Relaxed structures: amorphous Hf53Pb24Bi23 oxide

A learned potential made each cell by melting and quenching, and DFT then relaxed it at 0 K.

A cell of the glass, with its volume free (Bi8Hf20O61Pb9), relaxed in r2SCAN+rVV10:
98
Lattice="11.5014 0 0 0 11.5014 0 0 0 11.5014" pbc="T T T"
O 5.512 10.073 0.114
O 0.811 11.068 0.332
O 10.03 1.809 0.564
Hf 8.058 2.743 0.629
O 3.613 4.969 0.856
O 6.073 2.985 1.033
O 4.45 7.878 1.079
O 7.348 7.945 1.199
O 3.38 11.033 1.266
Bi 1.519 4.768 1.378
O 1.207 8.781 1.5
O 6.004 5.447 1.575
O 7.566 11.006 1.567
Pb 9.088 9.374 1.804
O 11.23 6.24 1.863
Bi 4.537 1.726 2.007
Bi 8.023 5.934 1.973
Bi 4.904 9.626 2.266
Hf 1.572 10.662 2.343
O 8.621 3.45 2.437
Hf 4.332 6.216 2.375
Bi 10.713 2.661 2.486
O 2.875 2.907 2.518
O 2.254 6.252 2.661
O 0.577 0.784 2.87
Hf 0.643 7.567 3.179
O 3.107 10.02 3.591
O 4.736 7.558 3.841
O 9.816 1.338 3.918
O 0.494 9.643 3.936
O 7.437 6.091 3.984
Bi 7.917 0.398 4.147
O 4.29 4.931 4.059
O 8.808 9.977 4.284
O 4.69 2.203 4.431
O 0.863 2.972 4.426
O 10.548 7.544 4.394
Hf 2.886 3.338 4.543
O 1.975 7.566 4.763
Pb 6.426 4.295 4.922
Hf 0.164 1.068 4.957
Pb 6.583 7.792 5.13
O 1.822 0.032 5.346
Hf 10.372 9.246 5.42
Hf 2.264 9.499 5.441
Hf 3.602 6.513 5.573
O 2.347 4.91 5.707
Bi 4.327 0.735 5.97
O 7.89 0.617 6.215
O 5.576 6.044 6.165
O 3.915 8.49 6.246
O 10.576 11.245 6.151
O 2.887 2.233 6.344
Pb 0.084 4.439 6.391
O 10.908 2.239 6.483
O 0.621 9.004 6.688
O 9.543 8.704 7.265
Hf 9.494 1.146 7.431
O 5.386 1.821 7.411
O 2.893 10.349 7.403
Pb 4.168 3.895 7.708
O 3.136 6.547 7.696
Bi 1.297 0.231 7.93
Pb 7.356 9.591 7.938
O 8.334 2.693 8.08
O 1.363 3.978 8.276
Hf 3.437 8.57 8.32
O 11.393 6.366 8.368
Hf 11.195 8.354 8.408
Hf 6.763 1.632 8.834
O 8.228 11.483 8.772
Pb 7.725 4.901 9.014
Hf 1.766 5.779 9.026
O 10.771 1.222 9.077
O 5.109 8.324 9.214
O 1.716 7.938 9.279
O 0.302 10.281 9.344
O 2.74 0.931 9.362
O 6.045 3.433 9.54
O 5.692 0.007 9.594
O 3.454 4.4 9.845
O 7.494 8.992 10.119
O 3.004 9.793 10.177
Pb 1.939 2.743 10.347
O 6.014 6.032 10.485
O 10.958 8.267 10.519
Hf 4.02 11.427 10.701
Hf 10.731 0.322 10.819
O 7.535 1.379 10.789
O 1.179 5.753 10.963
Hf 5.96 7.977 11.014
Hf 1.227 9.2 10.952
Hf 7.363 10.876 11.001
O 8.252 4.357 11.127
Hf 5.164 4.367 11.22
Pb 10.469 6.23 11.164
O 9.382 10.549 11.229
O 3.96 1.897 11.416

A cell of the glass, with its volume free (Bi10Hf20O64Pb9), relaxed in r2SCAN+rVV10:
103
Lattice="12.0456 0 0 0 12.0456 0 0 0 12.0456" pbc="T T T"
Bi 8.915 2.661 0.088
O 9.777 5.742 0.499
O 0.029 11.855 0.711
O 4.856 2.423 0.762
O 2.292 4.078 0.76
Hf 3.051 5.946 0.81
Hf 8.287 7.282 0.751
Hf 5.912 4.239 0.907
O 9.408 0.763 0.954
Hf 2.816 2.252 1.137
O 6.87 5.988 1.198
O 4.128 7.618 1.255
O 6.857 8.546 1.54
Pb 7.41 0.229 1.655
O 7.488 3.241 1.797
Pb 11.558 4.834 1.765
Pb 11.246 9.871 1.83
O 1.049 1.895 2.031
O 10.133 2.974 2.046
Hf 11.183 1.154 2.058
O 9.274 8.119 2.275
O 4.667 5.086 2.356
Hf 5.533 7.122 2.457
O 8.617 10.666 2.637
O 3.352 0.815 2.711
O 11.539 7.06 2.668
O 2.343 6.309 2.759
O 1.178 9.346 3.111
O 11.025 11.576 3.232
Hf 7.546 9.125 3.428
Bi 2.979 10.695 3.406
Pb 5.208 1.924 3.451
O 3.078 3.19 3.458
O 8.37 1.299 3.633
O 9.852 5.087 3.614
Hf 8.779 3.351 3.735
O 5.439 8.832 3.667
O 7.503 7.051 3.779
Hf 1.061 7.447 3.822
Hf 9.858 7.054 3.938
Hf 1.65 1.803 4.047
O 11.693 1.97 3.978
Hf 3.319 5.05 4.182
Bi 9.222 11.575 4.539
O 4.845 6.469 4.568
O 7.164 4.26 4.706
O 1.891 11.976 4.75
O 1.413 5.401 4.84
O 9.251 8.971 4.764
O 7.103 10.693 4.774
O 11.526 7.239 5.217
O 2.4 8.051 5.341
O 4.078 10.406 5.344
O 4.976 1.042 5.546
Hf 4.497 8.366 5.469
O 9.63 2.967 5.592
Hf 7.022 6.147 5.575
O 1.327 2.486 6.009
O 3.742 4.192 6.004
O 8.969 6.481 5.995
Pb 11.261 1.484 6.133
Bi 11.854 5.3 6.202
Hf 6.276 11.735 6.223
O 6.314 8.025 6.372
Bi 5.602 3.364 6.599
O 7.797 0.718 6.784
Pb 3.14 11.896 6.805
Pb 9.285 8.479 6.955
O 6.222 5.311 7.229
Hf 1.703 8.407 7.286
O 3.785 8.432 7.416
O 1.544 10.449 7.392
O 11.57 8.911 7.481
Pb 8.509 2.812 7.579
O 0.909 6.556 7.561
O 5.492 10.863 7.802
Bi 2.342 2.996 7.953
Bi 11.67 10.908 8.103
O 10.392 2.084 8.282
O 0.614 4.217 8.297
Pb 5.645 8.803 8.532
O 5.025 3.132 8.764
O 0.92 1.723 9.237
O 2.998 4.987 9.254
O 1.977 8.087 9.309
O 9.731 4.485 9.524
Hf 11.396 3.2 9.613
Bi 5.166 5.151 9.596
Hf 1.287 5.975 9.552
O 0.425 10.84 10.079
O 11.584 7.469 10.196
Hf 10.169 6.078 10.63
Bi 5.547 1.799 10.718
O 11.99 4.924 10.688
O 8.66 7.423 10.865
Hf 0.668 0.622 11.042
O 6.472 3.735 10.99
Bi 1.009 8.725 11.053
O 7.406 1.149 11.348
O 11.332 2.094 11.321
O 1.847 6.717 11.485
O 2.477 1.119 11.608
O 4.569 5.279 11.704

A cell of the glass, with its volume free (Bi8Hf20O61Pb9), relaxed in r2SCAN+rVV10:
98
Lattice="11.4169 0 0 0 11.4169 0 0 0 11.4169" pbc="T T T"
Hf 11.38 2.854 0.024
O 6.607 2.021 0.079
Hf 10.67 11.188 0.164
Pb 2.996 0.224 0.31
O 5.721 4.861 0.618
Hf 10.027 6.241 0.642
O 0.783 1.03 0.654
Hf 5.019 6.743 0.84
O 7.076 7.817 0.756
O 0.522 9.64 0.785
Hf 1.904 5.433 0.965
O 11.3 4.711 1.215
Hf 8.191 9.458 1.27
O 9.839 8.099 1.583
O 6.321 10.29 1.61
O 4.276 2.506 1.672
O 9.254 11.24 1.738
O 10.306 2.51 1.913
Pb 7.515 4.203 2.026
O 3.682 5.69 2.128
O 4.279 8.207 2.111
Pb 6.471 1.043 2.158
O 1.321 7.039 2.236
O 9.221 5.743 2.526
O 1.846 4.099 2.676
Hf 0.153 8.741 2.659
Hf 10.26 0.944 3.221
Hf 3.851 3.752 3.235
Hf 5.816 8.94 3.242
Bi 11.241 4.086 3.324
O 6.552 6.842 3.318
O 7.898 9.077 3.271
O 11.402 10.688 3.342
Pb 2.357 11.202 3.54
Hf 2.983 7.191 3.6
O 5.799 3.992 3.713
O 1.935 8.992 3.769
Hf 8.639 7.19 3.893
O 0.422 1.978 4.024
O 10.475 8.01 4.189
O 5.19 10.454 4.376
O 9.018 1.478 4.623
O 3.614 5.4 4.557
O 3.34 2.488 4.739
O 4.545 7.994 4.78
Pb 5.898 5.729 5.154
O 1.592 6.895 5.247
O 8.616 5.687 5.319
O 1.934 0.116 5.657
O 7.79 8.042 5.713
Hf 1.523 2.062 5.753
O 0.764 4.049 5.753
Pb 8.541 10.325 5.781
Pb 0.564 8.769 5.952
Bi 9.668 3.113 6.205
Hf 4.665 9.541 6.194
Bi 2.36 5.285 6.361
Pb 4.841 1.867 6.536
O 6.594 10.602 6.787
O 11.243 1.689 6.881
O 2.795 9.136 6.885
Hf 8.417 6.708 7.093
O 2.781 2.441 7.404
O 4.253 11.303 7.376
O 10.069 7.705 7.493
O 5.346 8.457 7.733
O 9.412 4.876 7.774
O 9.55 10.712 7.887
O 8.894 2.184 8.016
Bi 2.251 10.869 8.007
O 7.198 5.875 8.643
Hf 10.486 1.022 8.674
O 1.851 4.988 8.699
O 7.925 8.509 8.788
Bi 6.314 9.973 8.785
Pb 4.362 6.261 8.855
Bi 11.324 6.009 9.004
O 0.591 8.365 9.084
Hf 10.019 9.129 9.111
Hf 2.488 3.156 9.315
O 0.697 2.161 9.46
Bi 8.39 3.893 9.455
O 4.448 4.022 9.52
O 11.272 10.784 9.699
O 3.019 10.197 9.911
O 3.65 1.756 10.341
O 10.37 4.295 10.277
Hf 7.531 7.062 10.263
O 9.634 7.3 10.256
O 5.514 7.383 10.354
O 9.921 1.497 10.635
Bi 1.847 8.487 10.815
O 9.104 9.881 10.878
O 0.548 6.518 11.126
O 3.298 6.413 11.15
Hf 5.004 3.072 11.275
O 1.869 3.727 11.251
O 8.275 5.456 11.338

A cell of the glass, with its volume free (Bi8Hf20O61Pb9), relaxed in r2SCAN+rVV10:
98
Lattice="11.5235 0 0 0 11.5235 0 0 0 11.5235" pbc="T T T"
Bi 1.493 0.795 0.334
O 5.846 11.458 0.409
Pb 5.925 2.353 0.563
Bi 2.737 4.801 0.56
O 4.134 6.62 0.618
O 10.069 7.419 0.811
O 5.666 9.021 1.122
O 6.746 6.568 1.203
O 11.462 10.147 1.16
O 9.343 4.966 1.35
Hf 7.346 10.215 1.36
Hf 11.168 5.858 1.555
O 3.013 0.596 1.799
O 11.354 1.392 1.803
Hf 4.222 10.415 1.783
O 8.446 0.317 1.906
O 3.293 8.548 1.899
Hf 8.486 6.757 2.066
Hf 5.139 7.292 2.241
O 1.509 6.115 2.417
O 8.184 8.765 2.509
Pb 9.725 2.864 2.641
O 2.436 3.392 2.822
Bi 10.53 11.158 2.809
Pb 1.164 8.409 2.957
O 5.981 10.907 2.96
O 4.9 5.54 3.141
O 11.115 4.514 3.312
O 10.418 7.018 3.293
Bi 3.85 1.966 3.455
O 3.627 10.291 3.835
O 8.122 5.957 3.9
Pb 7.213 1.124 3.988
Hf 1.564 4.7 4.003
O 5.741 8.251 4.121
O 0.701 11.173 4.293
O 10.281 1.622 4.822
Pb 8.059 8.45 4.81
Hf 9.913 5.783 4.857
Hf 5.411 10.135 4.946
O 2.944 5.745 5.025
O 2.677 1.104 5.075
O 7.666 10.792 5.099
O 5.314 0.629 5.204
O 4.498 3.324 5.174
Bi 5.057 5.387 5.214
O 1.588 8.498 5.317
Hf 2.305 10.363 5.391
O 1.234 3.303 5.464
Hf 0.643 1.326 5.609
O 0.398 5.854 5.597
O 9.858 4.065 5.973
O 9.354 6.766 6.519
O 3.914 9.773 6.467
Hf 2.072 6.921 6.555
Pb 4.254 1.743 6.679
Hf 9.423 2.16 6.697
O 7.465 1.555 6.835
O 6.302 9.714 6.855
O 1.271 11.352 6.893
Hf 0.173 4.291 7.031
O 4.056 6.984 6.95
O 9.793 0.151 7.149
Hf 7.875 10.942 7.243
O 11.391 2.304 7.353
Hf 5.039 8.403 7.826
Bi 11.151 9.885 7.809
O 1.71 5.314 7.857
O 8.874 9.282 7.861
O 1.289 7.914 8.13
O 5.668 3.74 8.248
O 6.756 7.46 8.246
Hf 8.776 7.253 8.335
O 8.873 3.013 8.491
O 10.817 5.15 8.682
Hf 6.952 2.345 8.812
O 7.403 0.239 9.088
Bi 3.735 3.352 9.364
Hf 0.737 6.472 9.502
O 10.439 7.764 9.483
O 4.323 8.33 9.667
O 8.329 5.817 9.782
O 11.034 10.553 9.81
O 5.086 1.724 9.891
Pb 5.021 10.947 9.956
Bi 9.554 4.211 10.285
O 2.585 6.116 10.287
Pb 6.007 6.111 10.434
Pb 9.241 0.423 10.587
O 7.542 2.843 10.7
O 2.293 2.654 11.086
O 4.661 4.139 11.097
O 1.054 8.073 11.067
Hf 3.078 8.125 11.238
Hf 10.681 8.984 11.185
O 0.248 5.273 11.285
O 8.729 9.864 11.377
O 3.274 10.223 11.415

A cell of the glass, with its volume free (Bi10Hf20O64Pb9), relaxed in r2SCAN+rVV10:
103
Lattice="11.6985 0 0 0 11.6985 0 0 0 11.6985" pbc="T T T"
O 9.341 2.899 0.217
O 1.715 7.787 0.173
O 10.313 8.411 0.202
Hf 0.395 9.407 0.151
O 5.303 0.972 0.381
Hf 11.053 3.811 0.408
O 5.492 10.044 0.401
Bi 1.884 0.807 0.496
Hf 3.386 6.513 0.639
Hf 6.303 8.084 0.615
O 8.063 0.284 0.988
O 5.335 6.124 1.078
O 2.236 10.159 1.085
O 6.81 3.782 1.161
Pb 4.674 2.866 1.507
O 3.952 8.314 1.524
Hf 8.067 2.247 1.595
Hf 6.181 11.465 1.752
O 2.46 5.441 1.988
Bi 9.164 9.365 2.034
O 11.201 10.335 1.96
O 11.324 4.218 2.302
Pb 0.389 6.687 2.514
O 6.762 8.241 2.569
O 6.335 1.59 2.7
Pb 6.595 5.597 2.762
Hf 3.133 9.587 2.939
O 4.883 10.695 3.092
O 9.013 2.44 3.287
O 7.549 10.633 3.396
O 2.249 2.641 3.461
O 4.723 4.496 3.57
O 10.207 8.439 3.647
O 1.495 8.607 3.558
O 2.062 11.301 3.615
Hf 2.75 4.502 3.836
Bi 0.019 10.133 4.092
Pb 10.931 3.235 4.242
O 1.311 5.887 4.383
Hf 6.127 9.39 4.378
O 4.234 8.645 4.461
Pb 8.159 0.694 4.817
Hf 2.5 1.135 4.849
Pb 6.175 3.235 5.007
O 10.304 0.347 5.096
Bi 9.143 6.963 5.12
O 4.314 1.964 5.438
O 6.961 7.883 5.54
O 0.892 1.615 5.829
O 2.562 4.369 5.876
O 5.957 10.73 5.945
O 10.832 5.584 5.966
O 5.52 5.113 6.242
O 3.158 11.392 6.227
Hf 1.135 5.92 6.442
Pb 3.175 8.976 6.435
O 9.586 8.456 6.462
O 8.259 5.651 6.73
Hf 4.831 0.572 6.948
Hf 11.05 0.958 6.929
O 6.454 1.923 7.119
O 0.695 7.782 7.111
Hf 6.576 6.64 7.225
O 9.457 2.134 7.423
O 11.291 10.738 7.427
Bi 4.018 4.325 7.489
O 2.956 6.312 7.612
O 5.137 8.164 7.653
Bi 9.961 4.917 7.947
Hf 10.834 8.847 7.926
Pb 6.957 9.848 8.032
O 0.622 4.91 8.152
O 3.657 1.668 8.351
O 0.472 1.414 8.611
Hf 7.739 2.207 8.594
O 5.303 11.381 8.747
O 5.474 5.691 8.809
O 7.553 7.386 8.858
Pb 1.635 10.955 8.887
O 10.307 6.939 8.981
Hf 4.045 7.198 9.122
O 9.325 9.502 9.244
O 8.189 4.085 9.295
O 8.023 0.45 9.448
Bi 1.725 2.918 9.376
O 3.025 8.88 9.549
Bi 0.827 6.672 9.829
O 0.252 9.008 9.815
O 6.082 2.607 9.871
Hf 4.7 1.121 10.097
Hf 8.886 7.763 10.318
O 3.099 5.811 10.47
Bi 6.624 4.755 10.623
Bi 9.153 11.085 10.809
O 3.258 11.391 10.766
O 3.16 2.234 10.94
O 4.867 7.792 10.898
O 11.311 5.456 11.132
O 0.507 11.304 11.06
O 0.617 2.542 11.311
O 7.815 9.284 11.349
Hf 3.655 9.507 11.396
O 7.727 6.696 11.625

A cell of the glass, with its volume free (Bi8Hf20O61Pb9), relaxed in r2SCAN+rVV10:
98
Lattice="11.5221 0 0 0 11.5221 0 0 0 11.5221" pbc="T T T"
O 1.896 4.56 0.299
Bi 1.893 0.943 0.418
O 6.567 1.086 0.443
O 0.408 7.851 0.404
O 10.853 10.538 0.513
Pb 9.342 1.037 0.719
O 6.849 3.745 1.027
Hf 0.058 3.866 0.997
Hf 1.863 6.564 0.956
O 3.93 7.126 0.968
Hf 10.2 6.711 1.072
Bi 5.722 5.701 1.19
O 5.646 10.036 1.336
O 2.315 10.511 1.417
Hf 3.784 9.137 1.541
Pb 7.601 8.892 1.631
Hf 0.507 9.473 1.741
O 8.563 5.962 1.939
O 9.968 3.303 2.083
O 0.3 5.739 2.092
O 1.205 2.51 2.185
O 2.031 8.147 2.388
Hf 8.212 4.037 2.469
Pb 6.172 0.528 2.599
O 10.408 8.514 2.59
O 8.302 10.79 2.671
O 0.231 11.044 3.213
O 7.682 2.197 3.416
O 4.434 9.228 3.486
Hf 1.136 1.469 3.81
Bi 9.845 10.167 4.021
O 2.833 0.409 4.105
Pb 3.438 4.6 4.069
O 7.429 4.708 4.262
O 4.961 2.786 4.36
Pb 5.565 7.405 4.719
O 2.349 2.791 4.838
Bi 2.874 9.794 4.755
O 11.112 1.814 4.978
Hf 6.894 2.961 5.033
Bi 0.3 7.035 5.25
O 1.925 5.709 5.471
Hf 3.945 1.453 5.576
O 9.257 8.312 5.818
O 4.301 10.916 5.924
O 4.476 5.606 5.964
O 3.918 8.26 6.005
O 8.934 11.31 6.101
O 8.378 2.664 6.339
Bi 8.576 6.286 6.289
O 6.52 8.626 6.344
O 10.605 5.715 6.378
Hf 10.038 1.485 6.55
O 5.796 1.921 6.603
Pb 1.047 3.706 6.852
Hf 8.12 9.688 6.939
O 1.203 7.722 7.026
O 2.891 1.728 7.194
Hf 3.097 6.636 7.151
Hf 4.893 9.608 7.509
O 11.337 0.382 7.661
O 6.628 10.787 7.79
Pb 5.937 4.584 8.007
Pb 1.45 10.202 8.004
O 10.523 2.783 8.069
Bi 7.211 1.423 8.185
O 1.927 5.3 8.248
O 8.06 6.46 8.384
O 3.472 8.285 8.427
O 3.93 10.965 8.628
O 8.826 9.139 8.686
O 4.339 5.916 8.838
Hf 3.429 1.368 9.088
O 4.296 3.308 9.205
Pb 0.132 6.906 9.192
O 5.918 8.608 9.175
Hf 11.455 1.604 9.352
O 0.043 9.227 9.406
O 5.544 1.216 9.489
O 1.705 2.869 9.458
O 7.031 3.309 9.616
O 1.625 0.348 9.779
Hf 7.696 7.77 9.806
O 9.796 0.365 9.928
Hf 2.847 4.549 9.947
Hf 4.294 7.571 10.158
Hf 9.955 9.922 10.313
O 2.384 6.667 10.468
Bi 5.798 10.752 10.69
Hf 5.697 2.754 10.975
O 6.259 6.898 11.03
O 9.365 7.802 11.047
O 3.928 9.324 11.042
O 7.869 9.788 11.059
O 3.813 1.564 11.257
O 11.273 2.209 11.33
O 4.59 4.531 11.393
O 10.598 5.219 11.373
